Relaxed surfaces of PdO2 (Pnnm)

Miller indices refer to the conventional cell with roughly a = 15.4 Å, b = 4.3 Å, c = 3.1 Å. A slab's termination, or an adsorbate's site, needn't be the most stable one. Unless it was free, the lattice is the bulk crystal's, which may come from another functional.

A (411) slab (72 O and 36 Pd atoms), relaxed in r2SCAN+rVV10:
108
Lattice="5.2364 0 0 1.884 18.1262 0 0 0 27.5666" pbc="T T F"
O 6.648 16.92 7.255
O 0.406 1.636 7.658
O 1.249 4.441 7.948
O 1.812 7.314 8.123
Pd 6.332 15.312 8.195
O 3.873 5.13 8.44
Pd 5.578 6.053 8.384
O 2.555 10.223 8.491
Pd 0.103 0.031 8.631
O 4.659 7.844 8.721
Pd 1.08 9.001 8.681
O 3.273 13.108 8.685
Pd 1.04 2.873 9.022
O 5.364 10.765 9.042
Pd 1.78 11.941 8.981
O 5.896 13.574 8.982
O 4.491 15.686 9.175
O 3.647 0.377 9.631
O 1.829 16.413 9.701
O 4.456 3.026 9.877
O 0.905 1.141 10.095
Pd 4.301 13.911 10.122
Pd 3.672 4.791 10.344
O 5.334 5.933 10.346
O 1.889 3.939 10.482
O 6.095 8.835 10.646
Pd 4.443 7.695 10.71
Pd 5.345 16.762 10.659
O 2.802 6.561 10.767
O 1.757 11.465 10.893
Pd 5.203 10.612 11.027
Pd 4.463 1.485 11.122
O 3.56 9.462 11.103
O 2.682 14.3 11.275
O 4.336 12.351 11.361
O 5.202 15.029 11.629
O 3.672 17.14 11.717
O 2.677 1.7 11.984
O 6.194 17.855 12.118
Pd 2.59 12.575 12.296
Pd 1.836 3.443 12.402
O 3.477 4.572 12.376
O 5.286 2.563 12.535
O 4.281 7.49 12.703
Pd 3.553 15.405 12.721
O 0.975 5.212 12.817
Pd 2.632 6.346 12.758
O 5.19 10.155 12.965
Pd 3.424 9.261 13.109
Pd 2.648 0.118 13.177
O 1.769 8.127 13.165
O 6.171 12.964 13.387
O 2.583 11.003 13.52
O 3.437 13.676 13.742
O 1.903 15.788 13.825
O 0.874 0.335 14.047
O 4.406 16.5 14.18
O 1.687 3.211 14.402
Pd 6.045 11.22 14.389
Pd 5.269 2.077 14.458
O 3.503 1.183 14.602
O 2.481 6.125 14.749
Pd 0.824 4.991 14.808
Pd 1.787 14.059 14.845
O 4.412 3.847 14.863
O 3.407 8.775 15.031
O 5.216 6.766 15.19
Pd 1.62 7.895 15.165
Pd 2.751 16.889 15.27
O 4.383 11.609 15.449
O 6.016 9.638 15.583
O 1.669 12.323 15.85
O 5.375 14.435 15.938
O 6.241 17.113 16.206
O 2.658 15.164 16.292
Pd 4.23 9.853 16.445
Pd 3.49 0.726 16.54
O 5.132 1.876 16.463
O 3.583 17.999 16.674
O 0.654 4.777 16.799
O 2.598 2.502 16.92
Pd 4.25 3.643 16.857
Pd 5.232 12.702 16.908
O 1.567 7.399 17.084
O 3.359 5.405 17.221
Pd 5.02 6.547 17.223
Pd 6.275 15.553 17.445
O 2.552 10.197 17.472
O 4.237 8.312 17.69
O 5.046 10.96 17.936
O 3.511 13.051 17.866
O 6.086 13.778 18.392
O 3.328 0.572 18.525
Pd 2.416 8.465 18.545
O 4.68 15.889 18.585
Pd 3.56 17.522 18.585
O 4.034 3.494 18.845
Pd 2.376 2.337 18.885
Pd 3.353 11.306 18.936
O 2.067 16.356 18.882
O 0.901 1.114 19.075
O 4.82 6.207 19.126
Pd 3.114 5.284 19.182
O 1.644 4.024 19.444
Pd 4.245 14.152 19.371
O 2.207 6.897 19.619
O 3.05 9.701 19.908
O 3.929 12.544 20.312

A (510) slab (60 O and 30 Pd atoms), relaxed in r2SCAN+rVV10 with the first 56 atoms held:
90
Lattice="3.0531 0 0 0 26.1263 0 0 0 30.6311" pbc="T T F"
O 0 5.895 11.561
O 0 2.913 11.66
O 1.527 7.991 12.065
O 1.527 10.705 12.08
Pd 0 1.058 12.447
O 0 15.602 12.384
O 0 13.037 12.475
Pd 1.527 14.302 12.576
O 1.527 20.492 12.654
Pd 1.527 6.136 12.845
Pd 0 19.199 12.845
O 1.527 17.906 13.037
Pd 1.527 24.096 13.115
Pd 0 11.213 13.244
O 0 25.361 13.216
O 0 22.796 13.307
O 1.527 1.566 13.611
O 1.527 4.28 13.626
O 0 9.359 14.031
O 0 6.376 14.13
O 1.527 11.455 14.535
O 1.527 14.169 14.55
Pd 0 4.522 14.917
O 0 16.5 14.945
O 0 19.065 14.854
Pd 1.527 17.766 15.046
O 1.527 23.956 15.124
Pd 1.527 9.599 15.316
Pd 0 22.663 15.316
O 1.527 21.369 15.507
Pd 1.527 1.433 15.585
O 0 2.699 15.686
Pd 0 14.677 15.714
O 0 0.134 15.777
O 1.527 5.03 16.081
O 1.527 7.744 16.096
O 0 12.823 16.501
O 0 9.84 16.6
O 1.527 14.919 17.005
O 1.527 17.633 17.021
O 0 22.529 17.324
Pd 0 7.986 17.387
O 0 19.964 17.415
Pd 1.527 21.23 17.516
O 1.527 1.293 17.595
Pd 0 0 17.786
Pd 1.527 13.063 17.786
O 1.527 24.833 17.977
Pd 1.527 4.897 18.055
O 0 3.597 18.247
O 0 6.162 18.157
Pd 0 18.141 18.184
O 1.527 8.494 18.551
O 1.527 11.208 18.566
O 0 16.286 18.971
O 0 13.304 19.071
O 1.527 3.88 7.115
O 0 8.509 7.32
O 0 6.087 7.522
Pd 1.527 7.347 7.642
O 1.527 13.629 7.747
Pd 0 12.456 8
O 1.527 11.119 8.115
Pd 0 4.249 8.267
O 0 2.405 9.093
O 1.527 4.485 9.591
O 1.527 7.253 9.617
O 0 9.583 9.975
O 0 12.164 9.96
Pd 1.527 10.855 10.101
O 1.527 16.986 10.147
Pd 1.527 2.656 10.366
Pd 0 15.816 10.411
O 1.527 14.484 10.58
Pd 0 7.761 10.778
O 1.527 0.765 11.169
O 1.527 18.435 19.462
Pd 0 11.447 19.862
Pd 1.527 16.545 20.265
Pd 1.527 8.364 20.522
O 0 9.645 20.652
O 0 7.189 20.815
O 1.527 11.984 21.009
O 1.527 14.718 21.044
O 0 16.797 21.539
Pd 0 14.953 22.367
Pd 1.527 11.856 22.971
O 0 13.115 23.116
O 0 10.676 23.249
O 1.527 15.32 23.519
